Relaxed surfaces of Ni4B3 (Pnma)

Miller indices refer to the conventional cell with roughly a = 12.0 Å, b = 3.0 Å, c = 6.6 Å. A slab's termination, or an adsorbate's site, needn't be the most stable one. Unless it was free, the lattice is the bulk crystal's, which may come from another functional.

A (013) slab with N added as an adsorbate (B60NNi80), relaxed in RPBE with the first 84 atoms held:
141
Lattice="11.2211 0 0 0 12.0514 0 0 0 22.066" pbc="T T F"
Ni 2.103 1.889 5.978
Ni 6.003 2.373 6.004
Ni 0.392 3.652 6.004
Ni 7.714 4.137 5.978
B 2.307 6.494 5.964
Ni 0.384 7.562 5.986
Ni 5.995 10.516 5.986
B 7.918 11.583 5.964
B 4.065 2.8 6.061
B 9.676 3.225 6.061
B 8.023 6.235 6.147
B 2.412 11.842 6.147
Ni 4.386 6.627 6.214
Ni 9.996 11.45 6.214
B 0.746 0.256 6.28
B 6.453 0.449 6.297
Ni 4.261 0.646 6.256
Ni 9.872 5.38 6.256
B 0.843 5.576 6.297
B 6.357 5.769 6.28
Ni 2.741 8.432 6.415
Ni 8.352 9.645 6.415
Ni 8.353 1.539 6.606
Ni 2.742 4.487 6.606
Ni 6.642 7.773 6.722
B 4.728 8.706 6.652
B 10.339 9.371 6.652
Ni 1.031 10.304 6.722
Ni 10.862 1.725 7.33
Ni 5.251 4.3 7.33
Ni 9.085 7.486 7.475
Ni 3.474 10.591 7.475
B 1.549 2.998 7.612
B 7.159 3.028 7.612
B 10.996 6.495 7.583
B 5.386 11.582 7.583
B 5.543 6.324 7.849
B 11.154 11.753 7.849
Ni 3.597 2.429 7.932
Ni 9.207 3.596 7.932
B 9.408 0.334 8.021
B 3.798 5.692 8.021
Ni 1.849 6.657 8.018
Ni 7.46 11.42 8.018
Ni 1.868 0.615 8.089
Ni 7.479 5.411 8.089
Ni 0.164 8.494 8.234
Ni 5.775 9.583 8.234
B 4.001 0.445 8.321
B 9.611 5.58 8.321
B 2.164 8.984 8.277
B 7.775 9.093 8.277
Ni 5.937 1.438 8.435
Ni 0.326 4.588 8.435
Ni 4.117 7.762 8.564
Ni 9.728 10.315 8.564
Ni 8.381 1.755 9.282
Ni 2.771 4.271 9.282
Ni 6.599 7.466 9.321
Ni 0.988 10.611 9.321
B 8.552 6.523 9.438
B 2.941 11.554 9.438
B 10.4 2.97 9.451
B 4.789 3.056 9.451
Ni 1.138 2.438 9.586
Ni 6.748 3.587 9.586
B 3.091 6.298 9.65
B 8.701 11.779 9.65
Ni 10.641 0.64 9.768
Ni 5.03 5.386 9.768
Ni 10.644 6.666 9.798
Ni 5.034 11.412 9.798
B 6.973 0.273 9.916
B 1.363 5.753 9.916
Ni 8.926 8.464 9.98
Ni 3.316 9.613 9.98
B 1.512 0.498 10.128
B 7.123 5.528 10.128
B 10.885 8.995 10.115
B 5.275 9.082 10.115
Ni 3.465 1.441 10.245
Ni 9.076 4.585 10.245
Ni 1.683 7.781 10.284
Ni 7.293 10.296 10.284
Ni 5.943 1.745 11.004
Ni 0.31 4.293 10.982
Ni 4.122 7.448 11.131
Ni 9.733 10.614 11.132
B 6.037 6.477 11.25
B 0.446 11.601 11.24
Ni 9.889 2.459 11.327
B 7.894 2.959 11.284
B 2.281 3.106 11.281
Ni 4.273 3.577 11.325
Ni 8.175 6.637 11.483
Ni 2.585 11.442 11.466
B 6.265 11.724 11.539
Ni 8.212 0.629 11.55
Ni 2.553 5.39 11.599
B 0.665 6.37 11.555
Ni 6.466 8.457 11.626
Ni 0.849 9.639 11.627
B 4.529 0.302 11.71
B 10.134 5.745 11.701
B 10.287 0.468 11.987
B 4.635 5.556 11.965
B 2.92 8.989 11.957
B 8.513 9.034 11.953
Ni 0.978 1.443 12.064
Ni 6.586 4.567 12.079
Ni 10.388 7.767 12.213
Ni 4.804 10.324 12.239
Ni 3.423 1.743 12.819
Ni 9.043 4.278 12.828
B 5.331 2.737 12.915
B 10.935 3.335 12.888
Ni 1.648 7.667 12.941
Ni 7.333 10.526 12.956
Ni 7.326 2.421 13.153
Ni 1.675 3.54 13.164
Ni 5.683 0.618 13.346
Ni 0.085 5.414 13.34
B 9.326 6.273 13.278
Ni 5.835 6.674 13.337
Ni 0.21 11.414 13.32
B 9.224 11.612 13.28
B 3.714 11.809 13.276
B 2.052 0.228 13.4
B 7.665 5.799 13.423
B 6.036 8.867 13.483
B 0.419 9.27 13.518
B 7.759 0.483 13.607
Ni 9.68 1.543 13.583
Ni 4.215 4.444 13.598
Ni 7.991 7.923 13.581
Ni 4.133 8.396 13.599
Ni 9.696 9.694 13.566
Ni 2.393 10.17 13.564
B 2.015 5.306 14.038
B 4.072 6.561 14.306
N 3.073 5.759 14.805

A (013) slab with N added as an adsorbate (B60NNi80), relaxed in RPBE with the first 84 atoms held:
141
Lattice="11.2211 0 0 0 12.0514 0 0 0 22.066" pbc="T T F"
Ni 2.103 1.889 5.978
Ni 6.003 2.373 6.004
Ni 0.392 3.652 6.004
Ni 7.714 4.137 5.978
B 2.307 6.494 5.964
Ni 0.384 7.562 5.986
Ni 5.995 10.516 5.986
B 7.918 11.583 5.964
B 4.065 2.8 6.061
B 9.676 3.225 6.061
B 8.023 6.235 6.147
B 2.412 11.842 6.147
Ni 4.386 6.627 6.214
Ni 9.996 11.45 6.214
B 0.746 0.256 6.28
B 6.453 0.449 6.297
Ni 4.261 0.646 6.256
Ni 9.872 5.38 6.256
B 0.843 5.576 6.297
B 6.357 5.769 6.28
Ni 2.741 8.432 6.415
Ni 8.352 9.645 6.415
Ni 8.353 1.539 6.606
Ni 2.742 4.487 6.606
Ni 6.642 7.773 6.722
B 4.728 8.706 6.652
B 10.339 9.371 6.652
Ni 1.031 10.304 6.722
Ni 10.862 1.725 7.33
Ni 5.251 4.3 7.33
Ni 9.085 7.486 7.475
Ni 3.474 10.591 7.475
B 1.549 2.998 7.612
B 7.159 3.028 7.612
B 10.996 6.495 7.583
B 5.386 11.582 7.583
B 5.543 6.324 7.849
B 11.154 11.753 7.849
Ni 3.597 2.429 7.932
Ni 9.207 3.596 7.932
B 9.408 0.334 8.021
B 3.798 5.692 8.021
Ni 1.849 6.657 8.018
Ni 7.46 11.42 8.018
Ni 1.868 0.615 8.089
Ni 7.479 5.411 8.089
Ni 0.164 8.494 8.234
Ni 5.775 9.583 8.234
B 4.001 0.445 8.321
B 9.611 5.58 8.321
B 2.164 8.984 8.277
B 7.775 9.093 8.277
Ni 5.937 1.438 8.435
Ni 0.326 4.588 8.435
Ni 4.117 7.762 8.564
Ni 9.728 10.315 8.564
Ni 8.381 1.755 9.282
Ni 2.771 4.271 9.282
Ni 6.599 7.466 9.321
Ni 0.988 10.611 9.321
B 8.552 6.523 9.438
B 2.941 11.554 9.438
B 10.4 2.97 9.451
B 4.789 3.056 9.451
Ni 1.138 2.438 9.586
Ni 6.748 3.587 9.586
B 3.091 6.298 9.65
B 8.701 11.779 9.65
Ni 10.641 0.64 9.768
Ni 5.03 5.386 9.768
Ni 10.644 6.666 9.798
Ni 5.034 11.412 9.798
B 6.973 0.273 9.916
B 1.363 5.753 9.916
Ni 8.926 8.464 9.98
Ni 3.316 9.613 9.98
B 1.512 0.498 10.128
B 7.123 5.528 10.128
B 10.885 8.995 10.115
B 5.275 9.082 10.115
Ni 3.465 1.441 10.245
Ni 9.076 4.585 10.245
Ni 1.683 7.781 10.284
Ni 7.293 10.296 10.284
Ni 5.934 1.742 11.009
Ni 0.34 4.285 11.005
Ni 4.122 7.471 11.138
Ni 9.727 10.609 11.125
B 6.064 6.473 11.243
B 0.456 11.596 11.233
Ni 9.904 2.467 11.336
B 7.901 2.955 11.279
B 2.316 3.05 11.289
Ni 4.313 3.594 11.302
Ni 2.608 5.397 11.547
B 0.656 6.353 11.538
Ni 8.197 6.64 11.477
B 6.258 11.724 11.524
Ni 8.207 0.64 11.552
Ni 6.47 8.452 11.632
Ni 0.855 9.61 11.619
Ni 2.583 11.44 11.562
B 10.135 5.725 11.718
B 4.504 0.274 11.765
B 8.502 9.025 11.948
B 10.273 0.471 11.955
B 4.683 5.563 11.979
B 2.908 9.091 11.971
Ni 6.601 4.568 12.09
Ni 0.965 1.463 12.154
Ni 10.423 7.749 12.232
Ni 4.824 10.303 12.208
Ni 3.485 1.825 12.766
Ni 9.047 4.283 12.846
B 5.38 2.723 12.901
B 10.959 3.341 12.916
Ni 1.721 7.543 12.944
Ni 7.317 10.521 12.955
Ni 7.366 2.436 13.157
Ni 1.729 3.618 13.151
Ni 5.763 0.626 13.33
B 9.321 6.279 13.283
B 3.621 6.465 13.26
Ni 5.805 6.67 13.313
Ni 0.125 11.374 13.258
B 9.221 11.587 13.284
Ni 0.076 5.415 13.352
B 7.656 5.816 13.422
B 3.881 11.823 13.422
B 5.999 8.821 13.502
B 0.327 9.185 13.47
B 1.93 0.392 13.588
B 7.802 0.492 13.626
Ni 9.711 1.515 13.586
Ni 4.086 4.477 13.576
B 2.153 5.554 13.599
Ni 7.948 7.909 13.59
Ni 4.06 8.395 13.569
Ni 9.636 9.655 13.569
Ni 2.198 10.005 13.685
N 2.847 11.738 14.425
